Relaxed structures: GaSb/In0.625Al0.0625Ga0.3125As on GaSb(001)

Each layer is strained to the substrate's lattice, and an alloy is one quasirandom cell.

Bulk In0.625Al0.0625Ga0.3125As, strained in its (001) plane (In0.625Al0.0625Ga0.3125As), relaxed in r2SCAN+rVV10:
{"group": "Pm", "cell": {"a": 8.639, "b": 8.639, "c": 11.448, "beta": 90.0}, "sites": [["Al", "1b", 0.5024, 0.5, 0.0578], ["As", "1a", 0.2499, 0, 0.4378], ["As", "1a", 0.2618, 0, 0.9419], ["As", "1a", 0.7375, 0, 0.9286], ["As", "1a", 0.7502, 0, 0.4321], ["As", "1b", 0.2492, 0.5, 0.9524], ["As", "1b", 0.2635, 0.5, 0.4482], ["As", "1b", 0.7379, 0.5, 0.4425], ["As", "1b", 0.7491, 0.5, 0.9385], ["As", "2c", 0.5012, 0.25, 0.1695], ["As", "2c", 0.5114, 0.2623, 0.69], ["As", "2c", 0.9885, 0.2497, 0.6997], ["As", "2c", 0.9994, 0.2626, 0.1803], ["Ga", "1a", 0.5035, 0, 0.0559], ["Ga", "1b", 0.5054, 0.5, 0.5676], ["Ga", "1b", 0.9957, 0.5, 0.0594], ["Ga", "2c", 0.746, 0.2543, 0.8166], ["In", "1a", 0.5043, 0, 0.5666], ["In", "1a", 0.9957, 0, 0.5671], ["In", "1a", 0.9958, 0, 0.0581], ["In", "1b", 0.9964, 0.5, 0.5679], ["In", "2c", 0.2538, 0.2547, 0.817], ["In", "2c", 0.2552, 0.2543, 0.3086], ["In", "2c", 0.7455, 0.2543, 0.3069]]}

A superlattice of the two layers (2 Al, 24 As, 31 Ga, 15 In and 24 Sb atoms), relaxed in r2SCAN:
96
Lattice="8.6394 0 0 0 8.6394 0 0 0 35.5127" pbc="T T T"
Ga 0 0.007 0.769
Ga 4.32 0.007 0.792
Ga 0 4.313 0.776
Ga 4.32 4.313 0.819
Sb 2.154 0.006 2.306
Sb 6.485 0.006 2.306
Sb 2.15 4.315 2.318
Sb 6.49 4.315 2.318
Ga 2.155 2.158 3.838
Ga 6.485 2.158 3.838
Ga 2.155 6.482 3.828
Ga 6.485 6.482 3.828
Sb 0 2.158 5.368
Sb 4.32 2.159 5.359
Sb 0 6.482 5.362
Sb 4.32 6.481 5.353
Ga 0 4.321 6.888
Ga 4.32 4.321 6.882
Ga 0 8.638 6.889
Ga 4.32 8.638 6.884
Sb 2.159 -0.001 8.411
Sb 6.48 -0.001 8.411
Sb 2.161 4.32 8.413
Sb 6.479 4.32 8.413
Ga 2.158 2.157 9.938
Ga 6.482 2.157 9.938
Ga 2.158 6.482 9.938
Ga 6.482 6.482 9.938
Sb 0 2.159 11.47
Sb 4.32 2.151 11.459
Sb 0 6.48 11.467
Sb 4.32 6.488 11.456
Ga 0 4.321 12.998
Ga 4.32 4.321 12.962
Ga 0 8.637 12.998
Ga 4.32 8.638 12.999
Sb 2.179 4.323 14.5
Sb 6.46 4.323 14.5
Sb 2.159 8.636 14.528
Sb 6.48 8.636 14.528
Ga 2.181 2.172 16.034
Ga 6.459 2.172 16.034
Ga 2.181 6.467 16.049
Ga 6.459 6.467 16.049
Sb 0 2.227 17.515
Sb 0 6.414 17.538
Sb 4.32 2.156 17.586
Sb 4.32 6.482 17.608
Ga 4.32 0.01 19.135
Ga 0 4.309 19.107
Al 4.32 4.307 19.144
In 0 0.012 19.193
As 2.158 4.299 20.427
As 6.481 4.299 20.427
As 2.286 0.019 20.56
As 6.354 0.019 20.56
In 2.202 6.438 21.983
In 6.438 6.438 21.983
In 2.202 2.203 22.057
In 6.438 2.203 22.057
As 0 6.482 23.42
As 0 2.157 23.522
As 4.32 6.369 23.546
As 4.32 2.278 23.648
In 0 4.365 24.979
Ga 4.32 4.372 24.999
In 0 8.593 24.987
In 4.32 8.599 24.997
As 2.266 4.421 26.393
As 6.374 4.421 26.393
As 2.158 8.539 26.507
As 6.482 8.539 26.507
Ga 2.2 6.444 27.843
Ga 6.44 6.444 27.843
In 2.204 2.196 27.852
In 6.436 2.196 27.852
As 0 6.367 29.112
As 4.32 6.469 29.241
As 0 2.272 29.279
As 4.32 2.156 29.413
Al 4.32 4.349 30.621
Ga 0 4.363 30.587
In 0 8.596 30.579
Ga 4.32 8.592 30.63
As 2.158 4.348 31.902
As 6.482 4.348 31.902
As 2.25 8.618 31.99
As 6.389 8.618 31.99
In 2.178 2.188 33.441
In 6.462 2.188 33.441
In 2.178 6.456 33.491
In 6.462 6.456 33.491
As 0 2.161 34.955
As 4.32 2.179 34.996
As 0 6.479 34.99
As 4.32 6.463 35.032
